Relaxed structures from a DFT study of Ni on Si's site at the 90° Shockley partial in Si (Fd-3m)

They can include metastable forms and reference structures, such as a clean host or a free molecule. Learned potentials proposed many of the starting structures, and made any amorphous part.

The defect in the dipole's cell (NiSi575, charge -1, net moment 1 μB), relaxed in r2SCAN:
576
Lattice="18.8602 -18.9094 0.0129 21.0645 18.9094 -0.0214 0 0 15.3992" pbc="T T T"
Si 19.634 -16.151 0.017
Si 21.822 -15.348 0.019
Si 15.055 -13.022 0.011
Si 21.737 -12.989 0.013
Si 17.277 -12.215 0.014
Si 23.922 -12.156 0.012
Si 10.546 -9.884 0.014
Si 17.258 -9.848 0.011
Si 23.905 -9.812 0.009
Si 19.485 -9.056 0.01
Si 19.526 -6.694 0.01
Si 26.146 -6.681 0.002
Si 8.26 -5.887 0.009
Si 15.071 -5.903 0.005
Si 21.756 -5.9 0.007
Si 28.358 -5.906 0.025
Si 28.435 -3.554 0.036
Si 15.173 -3.535 0.004
Si 21.871 -3.541 0.006
Si 3.678 -2.757 0.02
Si 17.448 -2.759 0.004
Si 24.109 -2.746 -0.002
Si 17.746 -0.409 0.013
Si 1.076 0.395 0.03
Si 19.987 0.395 -0.006
Si 20.262 2.745 0.005
Si 33.974 2.654 0.002
Si 7.337 2.792 0.002
Si 13.743 2.894 0.017
Si 29.329 3.388 0.005
Si 22.512 3.541 0.004
Si 36.185 3.519 0
Si 15.953 3.604 0.007
Si 29.357 5.799 0.012
Si 16.014 5.94 0.009
Si 22.617 5.9 0.003
Si 31.599 6.618 -0.005
Si 18.226 6.708 0.003
Si 24.862 6.676 0.004
Si 24.892 9.043 0.002
Si 11.643 9.068 -0.01
Si 18.248 9.054 0.006
Si 13.848 9.833 0.025
Si 20.455 9.848 -0.001
Si 27.128 9.825 0.012
Si 20.421 12.203 -0.002
Si 27.103 12.201 0
Si 16.022 12.937 -0.006
Si 22.63 12.995 -0.005
Si 22.534 15.353 -0.007
Si 18.102 16.134 -0.01
Si 3.343 -0.398 0.081
Si 7.628 0.428 0.072
Si 13.824 12.167 0.056
Si 30.634 -2.761 0.155
Si 13.35 0.611 0.263
Si 31.26 -0.495 0.682
Si 11.135 0.616 1.255
Si 33.39 -0.618 1.735
Si 11.722 -3.429 1.806
Si 10.576 2.868 1.76
Si 16.308 -16.155 1.934
Si 18.51 -15.352 1.941
Si 18.415 -12.994 1.936
Si 25.023 -12.957 1.923
Si 13.888 -12.268 1.935
Si 20.624 -12.2 1.936
Si 13.891 -9.874 1.928
Si 20.598 -9.843 1.932
Si 27.19 -9.813 1.907
Si 9.431 -9.051 1.939
Si 16.131 -9.069 1.938
Si 29.407 -9.087 1.927
Si 22.807 -9.04 1.934
Si 29.41 -6.766 1.933
Si 16.17 -6.691 1.94
Si 22.842 -6.69 1.932
Si 9.436 -6.644 1.929
Si 18.419 -5.91 1.936
Si 25.058 -5.903 1.926
Si 11.688 -5.83 1.868
Si 25.157 -3.551 1.927
Si 4.833 -3.534 1.948
Si 18.528 -3.545 1.939
Si 33.771 -2.91 1.949
Si 20.782 -2.752 1.928
Si 14.061 -2.704 1.908
Si 21.059 -0.4 1.912
Si 27.646 -0.422 1.886
Si 23.333 0.389 1.862
Si 37.685 0.393 1.902
Si 23.62 2.74 1.92
Si 4.071 2.761 1.934
Si 16.967 2.754 1.936
Si 32.717 3.361 1.923
Si 19.194 3.543 1.932
Si 25.909 3.489 1.916
Si 6.223 3.609 1.905
Si 12.71 3.73 1.921
Si 32.714 5.779 1.918
Si 19.297 5.898 1.929
Si 25.986 5.865 1.92
Si 12.733 6.038 1.93
Si 28.25 6.617 1.949
Si 14.948 6.74 1.934
Si 21.521 6.696 1.927
Si 8.341 6.772 1.862
Si 28.266 9.02 1.933
Si 14.952 9.068 1.944
Si 21.555 9.056 1.926
Si 17.154 9.844 1.931
Si 23.78 9.846 1.924
Si 17.118 12.185 1.93
Si 23.755 12.211 1.923
Si 19.308 12.988 1.924
Si 25.978 13.008 1.925
Si 19.209 15.339 1.916
Si 21.394 16.143 1.916
Si 21.065 18.501 1.92
Si 31.597 -5.988 2.016
Si 27.374 -2.777 1.955
Si 7.057 -2.707 1.956
Si 14.532 -0.375 2.009
Si 4.475 0.414 2.001
Si 16.751 0.399 1.96
Si 30.369 2.632 2.013
Si 31.583 -3.657 2.079
Si 6.789 -0.34 2.107
Si 29.847 0.322 2.342
Si 11.235 -0.343 3.464
Si 34.294 0.337 3.713
Si 9.465 3.685 3.695
Si 26.091 -9.066 3.839
Si 12.776 -9.038 3.845
Si 12.795 -6.637 3.824
Si 24.087 -2.756 3.847
Si 10.661 -2.651 3.754
Si 24.31 -0.402 3.824
Si 36.588 -0.417 3.803
Si 1.091 0.402 3.844
Si 26.531 0.368 3.774
Si 33.983 2.699 3.826
Si 13.684 2.782 3.828
Si 22.521 3.54 3.844
Si 36.205 3.527 3.835
Si 22.627 5.903 3.846
Si 9.448 6.01 3.764
Si 31.606 6.626 3.849
Si 24.873 6.685 3.84
Si 24.909 9.06 3.844
Si 27.149 9.859 3.849
Si 20.413 12.193 3.848
Si 27.146 12.252 3.844
Si 22.62 12.986 3.846
Si 22.518 15.343 3.841
Si 18.115 16.143 3.846
Si 19.638 -16.148 3.867
Si 21.825 -15.344 3.87
Si 15.062 -13.016 3.856
Si 21.73 -12.993 3.862
Si 17.285 -12.217 3.86
Si 23.923 -12.193 3.857
Si 10.547 -9.878 3.861
Si 17.263 -9.852 3.858
Si 23.891 -9.85 3.855
Si 19.488 -9.061 3.858
Si 19.527 -6.701 3.857
Si 26.099 -6.738 3.85
Si 28.314 -6.033 3.854
Si 15.058 -5.874 3.863
Si 21.751 -5.904 3.855
Si 8.323 -5.807 3.862
Si 28.34 -3.725 3.864
Si 34.83 -3.627 3.893
Si 15.134 -3.496 3.869
Si 21.86 -3.548 3.851
Si 8.311 -3.39 3.854
Si 3.654 -2.765 3.864
Si 17.429 -2.745 3.866
Si 3.326 -0.405 3.869
Si 17.729 -0.395 3.92
Si 13.433 0.424 3.902
Si 20 0.394 3.87
Si 20.271 2.746 3.854
Si 26.987 2.7 3.874
Si 7.291 2.893 3.857
Si 15.901 3.552 3.857
Si 29.352 5.819 3.909
Si 15.991 5.905 3.858
Si 18.208 6.684 3.853
Si 11.641 6.775 3.852
Si 18.238 9.034 3.851
Si 11.639 9.096 3.858
Si 13.856 9.822 3.876
Si 20.445 9.837 3.851
Si 13.842 12.146 3.905
Si 16.027 12.945 3.871
Si 30.474 -2.861 4.024
Si 29.323 3.421 3.961
Si 7.699 0.602 4.124
Si 29.903 -0.616 4.546
Si 9.905 0.607 5.124
Si 27.694 -0.61 5.536
Si 10.443 2.852 5.628
Si 11.714 -3.437 5.739
Si 33.426 -0.432 5.726
Si 37.708 0.395 5.72
Si 8.354 6.75 5.715
Si 16.295 -16.157 5.789
Si 18.502 -15.359 5.794
Si 18.41 -13 5.79
Si 25.02 -12.944 5.796
Si 13.938 -12.212 5.783
Si 20.619 -12.209 5.789
Si 20.588 -9.853 5.787
Si 13.915 -9.836 5.77
Si 27.195 -9.826 5.76
Si 9.43 -9.051 5.787
Si 16.151 -9.051 5.781
Si 22.796 -9.059 5.78
Si 29.401 -9.062 5.794
Si 16.185 -6.684 5.778
Si 22.822 -6.713 5.782
Si 29.401 -6.739 5.802
Si 9.435 -6.649 5.785
Si 31.607 -6 5.842
Si 18.43 -5.907 5.781
Si 25.032 -5.941 5.776
Si 11.684 -5.835 5.763
Si 4.816 -3.55 5.78
Si 25.097 -3.606 5.779
Si 18.54 -3.548 5.78
Si 27.305 -2.894 5.77
Si 20.791 -2.752 5.779
Si 33.711 -2.798 5.787
Si 7.027 -2.709 5.771
Si 14.023 -2.698 5.818
Si 21.069 -0.402 5.789
Si 4.308 0.406 5.824
Si 16.597 0.404 5.847
Si 23.306 0.404 5.768
Si 16.954 2.748 5.785
Si 4.072 2.772 5.784
Si 23.599 2.754 5.778
Si 19.188 3.535 5.777
Si 25.871 3.529 5.774
Si 32.857 3.503 5.784
Si 6.23 3.63 5.801
Si 12.656 3.584 5.755
Si 12.701 5.93 5.763
Si 19.295 5.894 5.777
Si 25.969 5.895 5.775
Si 32.781 5.876 5.772
Si 14.914 6.696 5.784
Si 21.522 6.687 5.773
Si 28.224 6.671 5.798
Si 14.937 9.035 5.797
Si 21.554 9.048 5.773
Si 28.255 9.053 5.782
Si 17.147 9.809 5.78
Si 23.779 9.835 5.771
Si 17.126 12.148 5.778
Si 23.749 12.2 5.768
Si 19.308 12.985 5.774
Si 25.971 12.995 5.768
Si 19.222 15.342 5.77
Si 21.407 16.146 5.77
Si 21.107 18.51 5.753
Si 31.583 -3.678 5.894
Si 6.521 -0.374 5.885
Si 14.272 -0.336 5.947
Si 30.632 2.68 5.873
Si 31.242 0.373 6.166
Si 9.813 -0.374 7.31
Si 26.763 0.339 7.538
Si 10.41 -2.683 7.596
Si 24.451 -0.405 7.639
Si 34.511 0.365 7.624
Si 9.462 3.677 7.588
Si 9.44 6.001 7.642
Si 19.633 -16.151 7.722
Si 21.822 -15.349 7.721
Si 15.067 -13.002 7.715
Si 21.734 -12.991 7.715
Si 17.288 -12.206 7.717
Si 23.92 -12.16 7.713
Si 10.549 -9.869 7.715
Si 17.262 -9.84 7.713
Si 23.9 -9.818 7.709
Si 12.786 -9.057 7.697
Si 19.489 -9.053 7.712
Si 26.108 -9.035 7.686
Si 12.817 -6.671 7.675
Si 19.525 -6.692 7.712
Si 26.134 -6.695 7.701
Si 8.261 -5.886 7.709
Si 15.074 -5.899 7.706
Si 21.753 -5.9 7.709
Si 28.346 -5.927 7.724
Si 28.394 -3.582 7.73
Si 34.815 -3.637 7.685
Si 8.186 -3.512 7.699
Si 15.175 -3.532 7.705
Si 21.863 -3.541 7.71
Si 3.679 -2.757 7.723
Si 17.451 -2.758 7.707
Si 24.097 -2.749 7.702
Si 17.75 -0.408 7.716
Si 36.721 -0.413 7.672
Si 1.073 0.395 7.744
Si 19.992 0.394 7.701
Si 20.26 2.745 7.705
Si 27.019 2.7 7.66
Si 34.007 2.702 7.717
Si 7.336 2.791 7.702
Si 13.743 2.893 7.716
Si 29.328 3.446 7.721
Si 22.508 3.542 7.703
Si 36.218 3.541 7.707
Si 15.952 3.604 7.707
Si 29.355 5.838 7.707
Si 16.014 5.94 7.709
Si 22.616 5.901 7.702
Si 31.608 6.639 7.697
Si 11.644 6.744 7.684
Si 18.226 6.705 7.704
Si 24.859 6.68 7.702
Si 24.891 9.046 7.701
Si 11.643 9.067 7.692
Si 18.249 9.051 7.707
Si 13.851 9.825 7.724
Si 20.456 9.847 7.7
Si 27.126 9.832 7.709
Si 20.422 12.203 7.7
Si 27.102 12.207 7.699
Si 16.026 12.937 7.69
Si 22.63 12.995 7.697
Si 22.536 15.354 7.698
Si 18.108 16.133 7.691
Si 3.342 -0.398 7.788
Si 7.627 0.428 7.771
Si 13.831 12.157 7.755
Si 30.609 -2.855 7.855
Si 13.351 0.61 7.963
Si 31.15 -0.608 8.338
Si 11.135 0.615 8.955
Si 33.333 -0.61 9.386
Si 11.723 -3.428 9.506
Si 10.577 2.867 9.46
Si 18.511 -15.352 9.648
Si 18.415 -12.995 9.641
Si 25.023 -12.956 9.624
Si 13.89 -12.264 9.639
Si 20.624 -12.2 9.639
Si 13.892 -9.87 9.63
Si 20.598 -9.843 9.635
Si 27.189 -9.813 9.608
Si 16.132 -9.067 9.64
Si 29.406 -9.086 9.629
Si 9.431 -9.048 9.643
Si 22.807 -9.039 9.636
Si 29.407 -6.764 9.637
Si 16.171 -6.69 9.642
Si 22.843 -6.689 9.634
Si 9.436 -6.642 9.63
Si 18.419 -5.909 9.639
Si 25.059 -5.901 9.627
Si 11.689 -5.828 9.57
Si 18.529 -3.544 9.643
Si 25.157 -3.55 9.628
Si 33.759 -2.9 9.626
Si 20.783 -2.751 9.635
Si 14.061 -2.704 9.609
Si 21.067 -0.4 9.622
Si 27.615 -0.416 9.571
Si 23.345 0.389 9.58
Si 37.674 0.39 9.641
Si 23.619 2.741 9.615
Si 4.072 2.761 9.636
Si 16.967 2.754 9.637
Si 32.72 3.373 9.633
Si 19.194 3.543 9.633
Si 25.906 3.494 9.608
Si 6.224 3.61 9.606
Si 12.71 3.73 9.621
Si 32.715 5.789 9.62
Si 19.297 5.897 9.63
Si 25.984 5.87 9.615
Si 12.733 6.038 9.631
Si 28.244 6.636 9.647
Si 14.949 6.739 9.635
Si 21.521 6.695 9.627
Si 8.341 6.772 9.563
Si 28.263 9.032 9.63
Si 14.953 9.067 9.647
Si 21.555 9.055 9.627
Si 17.154 9.844 9.63
Si 23.78 9.845 9.625
Si 17.117 12.186 9.631
Si 23.755 12.21 9.624
Si 19.308 12.988 9.625
Si 25.979 13.008 9.626
Si 19.207 15.339 9.621
Si 21.392 16.143 9.621
Si 21.058 18.5 9.639
Si 16.308 -16.156 9.65
Si 31.602 -6.01 9.717
Si 4.834 -3.535 9.651
Si 27.374 -2.772 9.655
Si 7.058 -2.707 9.657
Si 14.533 -0.375 9.71
Si 4.478 0.414 9.704
Si 16.752 0.399 9.662
Si 30.362 2.67 9.704
Si 31.588 -3.687 9.788
Si 6.791 -0.34 9.808
Si 29.804 0.363 9.953
Si 11.235 -0.343 11.163
Si 9.466 3.684 11.395
Si 12.773 -9.042 11.548
Si 26.101 -9.048 11.54
Si 12.794 -6.64 11.525
Si 10.661 -2.651 11.454
Si 24.35 -0.4 11.539
Si 36.51 -0.427 11.516
Si 34.155 0.283 11.465
Si 1.097 0.403 11.55
Si 26.587 0.371 11.506
Si 33.95 2.661 11.541
Si 13.684 2.782 11.528
Si 22.524 3.538 11.544
Si 36.177 3.505 11.54
Si 22.629 5.902 11.547
Si 9.449 6.01 11.464
Si 24.875 6.682 11.542
Si 24.909 9.058 11.544
Si 20.412 12.192 11.549
Si 27.146 12.25 11.546
Si 22.619 12.984 11.547
Si 22.517 15.341 11.543
Si 18.101 16.144 11.546
Si 19.641 -16.147 11.571
Si 21.828 -15.341 11.571
Si 15.047 -13.035 11.561
Si 21.735 -12.988 11.563
Si 17.273 -12.226 11.563
Si 23.928 -12.185 11.558
Si 10.546 -9.885 11.563
Si 17.259 -9.859 11.56
Si 23.901 -9.838 11.556
Si 19.486 -9.064 11.559
Si 19.528 -6.702 11.558
Si 26.12 -6.713 11.551
Si 28.335 -5.989 11.557
Si 15.056 -5.876 11.565
Si 21.755 -5.902 11.558
Si 8.323 -5.808 11.564
Si 28.39 -3.666 11.564
Si 34.812 -3.616 11.586
Si 15.132 -3.497 11.57
Si 21.869 -3.546 11.556
Si 8.312 -3.391 11.555
Si 3.653 -2.767 11.565
Si 24.101 -2.751 11.553
Si 17.427 -2.746 11.568
Si 3.33 -0.406 11.571
Si 17.73 -0.395 11.623
Si 13.432 0.424 11.601
Si 20.004 0.394 11.575
Si 20.274 2.746 11.555
Si 26.986 2.713 11.561
Si 7.293 2.893 11.557
Si 15.901 3.553 11.557
Si 29.344 5.823 11.596
Si 15.992 5.905 11.559
Si 31.599 6.616 11.555
Si 18.208 6.686 11.553
Si 11.641 6.776 11.552
Si 18.237 9.036 11.551
Si 11.638 9.096 11.56
Si 13.855 9.821 11.579
Si 20.445 9.836 11.552
Si 27.15 9.857 11.553
Si 13.839 12.144 11.614
Si 16.019 12.953 11.564
Si 30.531 -2.785 11.71
Si 29.306 3.432 11.667
Si 7.703 0.603 11.824
Si 30.137 -0.442 12.161
Si 9.907 0.607 12.824
Si 27.858 -0.552 13.249
Si 10.444 2.852 13.328
Si 11.712 -3.439 13.439
Si 37.684 0.386 13.407
Si 8.354 6.752 13.414
Si 21.093 18.508 13.444
Si 16.284 -16.165 13.488
Si 18.493 -15.362 13.492
Si 18.408 -13.002 13.49
Si 25.022 -12.942 13.496
Si 13.903 -12.252 13.483
Si 20.618 -12.206 13.488
Si 13.899 -9.865 13.47
Si 20.593 -9.848 13.486
Si 27.196 -9.823 13.46
Si 9.429 -9.057 13.488
Si 16.137 -9.067 13.481
Si 29.398 -9.057 13.493
Si 22.804 -9.048 13.48
Si 9.434 -6.654 13.485
Si 16.178 -6.695 13.478
Si 22.839 -6.698 13.482
Si 29.399 -6.734 13.502
Si 31.596 -5.985 13.544
Si 18.425 -5.913 13.481
Si 25.054 -5.914 13.476
Si 11.682 -5.838 13.463
Si 4.817 -3.552 13.481
Si 18.539 -3.552 13.479
Si 25.146 -3.572 13.479
Si 20.792 -2.753 13.479
Si 27.366 -2.834 13.475
Si 33.708 -2.799 13.493
Si 7.027 -2.71 13.471
Si 14.021 -2.699 13.518
Si 33.155 -0.489 13.468
Si 21.08 -0.403 13.49
Si 4.315 0.407 13.522
Si 16.593 0.405 13.546
Si 23.323 0.4 13.473
Si 30.528 2.485 13.524
Si 16.955 2.748 13.484
Si 4.076 2.773 13.483
Si 23.603 2.751 13.478
Si 32.765 3.395 13.484
Si 19.19 3.536 13.476
Si 25.875 3.523 13.476
Si 6.232 3.631 13.5
Si 12.657 3.585 13.454
Si 32.741 5.802 13.473
Si 12.702 5.93 13.462
Si 19.295 5.896 13.477
Si 25.971 5.889 13.476
Si 14.914 6.697 13.484
Si 21.523 6.686 13.473
Si 28.229 6.655 13.504
Si 14.935 9.037 13.5
Si 21.555 9.047 13.473
Si 28.256 9.042 13.485
Si 17.144 9.814 13.477
Si 23.78 9.833 13.471
Si 17.12 12.155 13.475
Si 23.75 12.198 13.468
Si 19.305 12.985 13.473
Si 25.971 12.992 13.469
Si 19.212 15.34 13.469
Si 21.399 16.145 13.468
Si 31.576 -3.661 13.599
Si 6.525 -0.375 13.583
Si 14.269 -0.336 13.647
Ni 31.084 0.319 13.972
Si 9.813 -0.374 15.01
Si 26.809 0.337 15.238
Si 10.41 -2.684 15.296
Si 24.481 -0.406 15.34
Si 36.684 -0.417 15.346
Si 34.443 0.316 15.277
Si 9.462 3.677 15.287
Si 9.44 6.001 15.341
Si 12.78 -9.066 15.395
Si 26.113 -9.025 15.385
Si 12.815 -6.677 15.373
Si 34.808 -3.642 15.392
Si 8.186 -3.513 15.398
Si 27.018 2.697 15.37
Si 11.644 6.745 15.382
